Relaxed structures from a DFT study of the ligand transfer F* + Si(CH3)4 → CH3* + SiF(CH3)3, which hands CH3 to a top In atom (originally bonded to 6 F) on InF3(01-12)

They can include metastable forms and reference structures, such as a clean host or a free molecule. Learned potentials proposed many of the starting structures, and made any amorphous part.

A slab (C4F72H12In24Si), relaxed in r2SCAN+rVV10 with the first 24 atoms held:
113
Lattice="11.4597 0 0 5.7299 10.2496 0 0 0 27.5" pbc="T T F"
F 4.925 1.24 6.003
F 10.655 1.24 6.003
F 7.801 6.435 6
F 13.531 6.436 6
F 10.554 8.828 6.565
F 16.284 8.828 6.565
F 7.689 9.105 6.56
F 13.419 9.105 6.56
F 5.389 3.709 6.727
F 11.118 3.709 6.727
F 2.524 3.971 6.723
F 8.254 3.971 6.723
In 0.406 0.037 7.272
In 6.136 0.037 7.272
F 1.966 1.437 7.312
F 7.696 1.437 7.312
In 3.796 2.465 7.317
In 9.526 2.465 7.317
In 6.662 5.218 7.319
In 12.392 5.218 7.319
F 4.825 6.239 7.313
F 10.555 6.239 7.314
In 9 7.645 7.278
In 14.73 7.645 7.277
F 4.73 0.994 8.483
F 10.457 0.991 8.482
F 7.56 6.717 8.464
F 13.288 6.719 8.462
F 9.629 8.368 9.126
F 15.36 8.366 9.127
F 6.77 9.581 9.123
F 12.501 9.582 9.122
F 3.716 3.331 9.203
F 9.445 3.328 9.205
F 6.618 4.299 9.185
F 12.348 4.306 9.189
F 5.836 6.755 10.52
F 11.567 6.757 10.52
F 3.01 0.862 10.614
F 8.741 0.862 10.629
F 8.788 5.902 10.619
F 14.517 5.904 10.619
F 5.954 1.753 10.72
F 11.682 1.753 10.717
In 4.088 2.557 11.111
In 9.821 2.559 11.115
In 6.939 5.099 11.093
In 12.67 5.103 11.101
In 9.789 7.644 11.089
In 15.52 7.645 11.093
In 6.941 10.227 11.103
In 12.67 10.226 11.103
F 7.926 8.449 11.485
F 13.655 8.449 11.484
F 5.094 4.296 11.584
F 10.824 4.299 11.586
F 10.869 9.341 11.578
F 16.6 9.343 11.582
F 2.312 3.447 11.683
F 8.043 3.447 11.683
F 7.256 5.889 13.006
F 12.987 5.895 13.017
F 4.418 6.867 13
F 10.168 6.87 12.997
F 7.103 0.618 13.086
F 1.406 0.652 13.069
F 4.248 1.832 13.074
F 9.976 1.84 13.082
F 6.327 3.464 13.739
F 12.051 3.482 13.746
F 9.164 9.21 13.712
F 14.875 9.209 13.722
F 6.199 8.747 14.729
In 4.875 2.549 14.924
In 10.613 2.554 14.932
F 3.333 3.971 14.897
F 9.065 3.975 14.912
In 7.219 4.974 14.87
In 12.952 4.984 14.886
In 4.362 7.742 14.886
In 10.091 7.736 14.882
F 11.927 8.75 14.905
In 7.741 10.156 14.915
In 13.475 10.165 14.934
F 5.626 6.22 15.47
F 11.342 6.211 15.478
F 8.466 6.515 15.45
F 14.219 6.503 15.476
F 6.182 1.088 15.647
F 11.899 1.063 15.636
F 3.309 1.379 15.631
F 9.046 1.385 15.641
F 6.082 3.761 16.198
F 11.826 3.753 16.209
F 8.974 8.976 16.186
F 14.701 8.971 16.203
H 6.641 7.928 16.997
H 9.261 6.531 17.814
C 6.467 8.333 17.996
H 6.833 9.364 18.019
H 5.39 8.357 18.187
H 6.501 5.12 18.277
H 9.646 8.042 18.647
C 9.164 7.069 18.761
Si 7.364 7.254 19.245
C 6.547 5.57 19.272
H 9.717 6.505 19.516
H 5.521 5.636 19.642
H 7.088 4.877 19.921
C 7.256 8.041 20.94
H 7.742 9.02 20.951
H 6.218 8.184 21.248
H 7.744 7.422 21.696

A slab (C4F72H12In24Si), relaxed in r2SCAN+rVV10 with the first 24 atoms held:
113
Lattice="11.4597 0 0 5.7299 10.2496 0 0 0 27.5" pbc="T T F"
F 4.925 1.24 6.003
F 10.655 1.24 6.003
F 7.801 6.435 6
F 13.531 6.436 6
F 10.554 8.828 6.565
F 16.284 8.828 6.565
F 7.689 9.105 6.56
F 13.419 9.105 6.56
F 5.389 3.709 6.727
F 11.118 3.709 6.727
F 2.524 3.971 6.723
F 8.254 3.971 6.723
In 0.406 0.037 7.272
In 6.136 0.037 7.272
F 1.966 1.437 7.312
F 7.696 1.437 7.312
In 3.796 2.465 7.317
In 9.526 2.465 7.317
In 6.662 5.218 7.319
In 12.392 5.218 7.319
F 4.825 6.239 7.313
F 10.555 6.239 7.314
In 9 7.645 7.278
In 14.73 7.645 7.277
F 4.723 0.988 8.48
F 10.457 0.992 8.482
F 7.562 6.716 8.465
F 13.294 6.718 8.464
F 9.634 8.364 9.128
F 15.356 8.374 9.125
F 6.769 9.574 9.118
F 12.497 9.576 9.121
F 3.72 3.336 9.199
F 9.452 3.34 9.199
F 6.619 4.305 9.187
F 12.339 4.326 9.203
F 5.829 6.757 10.511
F 11.569 6.753 10.544
F 3.01 0.861 10.61
F 8.737 0.865 10.612
F 8.79 5.903 10.626
F 14.507 5.908 10.646
F 5.957 1.759 10.695
F 11.678 1.755 10.707
In 4.092 2.558 11.104
In 9.816 2.561 11.104
In 6.936 5.107 11.097
In 12.665 5.096 11.134
In 9.789 7.646 11.094
In 15.515 7.651 11.086
In 6.939 10.231 11.092
In 12.665 10.232 11.097
F 7.924 8.454 11.48
F 13.656 8.461 11.493
F 5.092 4.299 11.582
F 10.824 4.283 11.626
F 10.868 9.344 11.583
F 16.598 9.348 11.574
F 2.305 3.426 11.667
F 8.04 3.451 11.67
F 4.292 1.795 13.047
F 7.248 5.931 13.003
F 4.441 6.902 13
F 10.148 6.883 13.01
F 1.371 0.635 13.069
F 7.11 0.645 13.07
F 9.973 1.836 13.068
F 12.957 5.878 13.055
F 6.352 3.503 13.725
F 9.138 9.22 13.721
F 14.882 9.248 13.721
F 12.106 3.452 13.791
F 3.382 4.033 14.621
In 4.878 2.595 14.877
In 10.584 2.575 14.908
F 9.033 3.994 14.858
In 7.209 5.025 14.871
In 12.969 4.975 14.945
In 4.347 7.77 14.88
In 10.087 7.758 14.89
F 6.18 8.793 14.903
F 11.904 8.801 14.889
In 7.736 10.195 14.92
In 13.462 10.196 14.924
F 5.625 6.269 15.493
F 11.381 6.271 15.499
F 8.484 6.531 15.485
F 14.229 6.523 15.473
F 6.167 1.13 15.622
F 11.916 1.127 15.65
F 9.032 1.407 15.643
F 3.274 1.467 15.598
F 6.052 3.808 16.183
F 11.677 3.808 16.214
F 8.973 9.024 16.2
F 14.671 8.994 16.198
H 2.559 3.548 16.842
H 3.74 4.766 17.4
C 2.85 4.197 17.674
H 4.37 1.247 17.854
H 13.491 4.885 17.901
H 1.363 1.464 18.385
H 5.486 2.499 18.416
C 4.603 1.914 18.688
Si 3.15 3.013 19.111
C 1.605 1.981 19.318
H 4.874 1.282 19.537
H 12.202 2.6 19.579
H 1.723 1.226 20.098
H 4.403 4.607 20.547
C 3.51 3.989 20.665
H 2.679 4.651 20.921
H 3.678 3.324 21.515

A slab (C4F72H12In24Si), relaxed in r2SCAN+rVV10 with the first 24 atoms held:
113
Lattice="11.4597 0 0 5.7299 10.2496 0 0 0 27.5" pbc="T T F"
F 4.925 1.24 6.003
F 10.655 1.24 6.003
F 7.801 6.435 6
F 13.531 6.436 6
F 10.554 8.828 6.565
F 16.284 8.828 6.565
F 7.689 9.105 6.56
F 13.419 9.105 6.56
F 5.389 3.709 6.727
F 11.118 3.709 6.727
F 2.524 3.971 6.723
F 8.254 3.971 6.723
In 0.406 0.037 7.272
In 6.136 0.037 7.272
F 1.966 1.437 7.312
F 7.696 1.437 7.312
In 3.796 2.465 7.317
In 9.526 2.465 7.317
In 6.662 5.218 7.319
In 12.392 5.218 7.319
F 4.825 6.239 7.313
F 10.555 6.239 7.314
In 9 7.645 7.278
In 14.73 7.645 7.277
F 4.728 0.992 8.482
F 10.459 0.992 8.483
F 7.558 6.721 8.462
F 13.289 6.718 8.463
F 9.629 8.372 9.125
F 15.362 8.37 9.125
F 6.77 9.585 9.125
F 12.503 9.58 9.119
F 3.718 3.334 9.203
F 9.445 3.327 9.205
F 6.614 4.312 9.192
F 12.355 4.302 9.185
F 5.84 6.763 10.526
F 11.569 6.765 10.515
F 3.009 0.871 10.622
F 8.744 0.866 10.635
F 8.785 5.91 10.621
F 14.526 5.906 10.615
F 5.953 1.76 10.711
F 11.684 1.758 10.722
In 4.09 2.566 11.112
In 9.823 2.567 11.119
In 6.939 5.107 11.106
In 12.674 5.11 11.091
In 9.79 7.649 11.088
In 15.52 7.651 11.091
In 6.941 10.232 11.105
In 12.668 10.232 11.095
F 7.929 8.456 11.489
F 13.654 8.453 11.475
F 5.096 4.301 11.598
F 10.824 4.315 11.566
F 10.867 9.348 11.575
F 16.601 9.346 11.587
F 2.314 3.457 11.689
F 8.042 3.452 11.68
F 7.263 5.897 13.023
F 13.001 5.92 12.997
F 4.442 6.881 13
F 10.159 6.884 12.999
F 1.385 0.627 13.085
F 7.09 0.619 13.076
F 4.257 1.843 13.073
F 9.985 1.872 13.089
F 12.02 3.519 13.74
F 9.15 9.221 13.73
F 14.863 9.204 13.712
F 6.348 3.479 13.752
In 4.884 2.569 14.92
F 3.347 3.996 14.866
F 9.071 4.008 14.948
In 7.214 4.995 14.898
In 12.963 5.006 14.861
In 10.074 7.741 14.889
In 4.358 7.754 14.884
F 11.915 8.749 14.908
F 6.193 8.768 14.905
In 7.743 10.178 14.941
In 13.457 10.162 14.923
In 10.603 2.585 14.955
F 5.613 6.234 15.485
F 11.336 6.215 15.462
F 8.466 6.525 15.485
F 14.211 6.527 15.471
F 6.168 1.09 15.641
F 11.889 1.095 15.628
F 3.31 1.409 15.625
F 9.016 1.395 15.58
F 6.071 3.776 16.211
F 11.892 3.773 16.205
F 8.963 8.983 16.209
F 14.702 8.992 16.201
H 1.856 1.95 17.674
H 10.155 3.078 17.675
H 9.968 1.321 17.922
H 1.335 0.404 18.359
C 10.105 2.281 18.425
C 1.602 1.436 18.603
H 12.355 4.602 18.898
H 9.207 2.47 19.02
H 2.5 1.404 19.226
Si 11.656 2.303 19.487
C 12.133 4.079 19.831
H 11.326 4.62 20.331
H 13.018 4.141 20.47
H 10.979 0.385 20.922
C 11.301 1.414 21.097
H 12.189 1.378 21.732
H 10.512 1.916 21.661
